Relaxed structures: Si0.3125Ge0.6875/Si on Si0.40625Ge0.59375(001)

Each layer is strained to the substrate's lattice, and an alloy is one quasirandom cell.

Bulk Si0.3125Ge0.6875, strained in its (001) plane (22 Ge and 10 Si atoms), relaxed in r2SCAN+rVV10:
32
Lattice="7.8644 0 0 0 7.8644 0 0 0 11.1718" pbc="T T T"
Si 0.03 0.025 0.686
Si 0.006 3.907 0.665
Ge 3.929 3.962 0.658
Ge 3.902 7.834 0.681
Si 1.944 0.001 2.061
Ge 5.922 0.006 2.055
Ge 1.939 3.931 2.066
Ge 5.927 3.926 2.061
Ge 1.985 1.935 3.479
Ge 5.878 1.962 3.503
Ge 1.95 5.929 3.454
Ge 5.915 5.902 3.478
Ge 0.004 1.937 4.917
Si 3.926 1.961 4.882
Ge 0.009 5.93 4.911
Ge 3.923 5.903 4.874
Ge 3.927 0.026 6.286
Ge 0.008 3.941 6.305
Ge 3.922 3.905 6.279
Si 0.004 7.858 6.31
Ge 1.939 0.003 7.715
Ge 1.966 3.929 7.739
Ge 5.896 3.956 7.714
Ge 5.923 7.841 7.692
Si 1.931 1.961 9.104
Ge 5.936 1.958 9.109
Si 1.983 5.903 9.098
Si 5.882 5.907 9.103
Si 3.928 5.908 10.431
Si 0.03 1.962 10.5
Ge 3.903 1.957 10.451
Ge 0.005 5.902 10.48

A superlattice of the two layers (34 Ge and 62 Si atoms), relaxed in r2SCAN:
96
Lattice="7.8644 0 0 0 7.8644 0 0 0 32.7569" pbc="T T T"
Si 0.025 0.01 0.683
Ge 3.906 0 0.673
Si 0.001 3.923 0.662
Ge 3.932 3.933 0.66
Si 1.944 0.009 2.056
Ge 5.922 0.007 2.06
Ge 1.936 3.924 2.065
Ge 5.929 3.925 2.069
Ge 1.951 5.931 3.446
Ge 1.981 1.934 3.484
Ge 5.881 1.961 3.508
Ge 5.913 5.903 3.482
Ge 0.004 1.935 4.923
Si 3.926 1.961 4.883
Ge 0.011 5.931 4.909
Ge 3.921 5.903 4.875
Ge 3.926 0.027 6.287
Ge 0.01 3.942 6.306
Ge 3.921 3.905 6.281
Si 0.005 7.856 6.312
Ge 1.939 0.002 7.718
Ge 1.966 3.929 7.743
Ge 5.897 3.956 7.716
Ge 5.924 7.84 7.693
Si 1.93 1.961 9.107
Ge 5.937 1.957 9.113
Si 1.983 5.903 9.1
Si 5.882 5.907 9.106
Si 3.928 5.909 10.43
Si 0.032 1.961 10.505
Ge 3.901 1.955 10.453
Ge 0.006 5.902 10.483
Si 0.006 3.908 11.839
Ge 3.928 3.964 11.826
Si 0.031 0.024 11.863
Ge 3.901 7.832 11.857
Ge 5.922 0.005 13.231
Ge 1.942 3.932 13.238
Ge 5.923 3.926 13.229
Si 1.944 7.864 13.24
Ge 1.951 5.925 14.636
Ge 5.913 5.898 14.65
Ge 1.991 1.939 14.65
Ge 5.872 1.966 14.673
Ge 0.004 1.961 16.078
Si 3.926 1.962 16.067
Ge 0.003 5.904 16.093
Ge 3.928 5.902 16.061
Si 3.932 0.023 17.425
Si 3.926 3.909 17.416
Si 0 0.004 17.463
Si 0.005 3.928 17.452
Si 1.975 0.004 18.77
Si 5.889 0.004 18.769
Si 1.974 3.928 18.767
Si 5.89 3.928 18.756
Si 1.969 1.967 20.102
Si 5.895 1.969 20.099
Si 1.971 5.897 20.094
Si 5.893 5.896 20.091
Si -0.001 1.967 21.428
Si 3.933 1.966 21.433
Si -0.001 5.898 21.421
Si 3.933 5.898 21.429
Si 3.933 -0.001 22.76
Si 0 3.934 22.758
Si 3.932 3.933 22.761
Si -0.001 7.863 22.756
Si 1.966 0 24.09
Si 5.899 0 24.09
Si 1.966 3.933 24.09
Si 5.899 3.933 24.09
Si 1.967 1.966 25.422
Si 5.898 1.966 25.42
Si 1.967 5.898 25.422
Si 5.898 5.898 25.421
Si -0.001 5.898 26.749
Si -0.001 1.967 26.75
Si 3.933 1.967 26.755
Si 3.933 5.898 26.754
Si 0 -0.001 28.078
Si 3.933 0 28.086
Si 3.935 3.933 28.088
Si 7.863 3.933 28.08
Si 1.962 -0.001 29.411
Si 5.903 -0.001 29.413
Si 1.962 3.933 29.41
Si 5.904 3.933 29.421
Si 1.959 1.967 30.737
Si 5.906 1.961 30.747
Si 1.954 5.898 30.741
Si 5.911 5.903 30.751
Si 3.928 1.964 32.049
Si 3.928 5.902 32.05
Si 0.005 1.962 32.089
Si 0.005 5.902 32.103
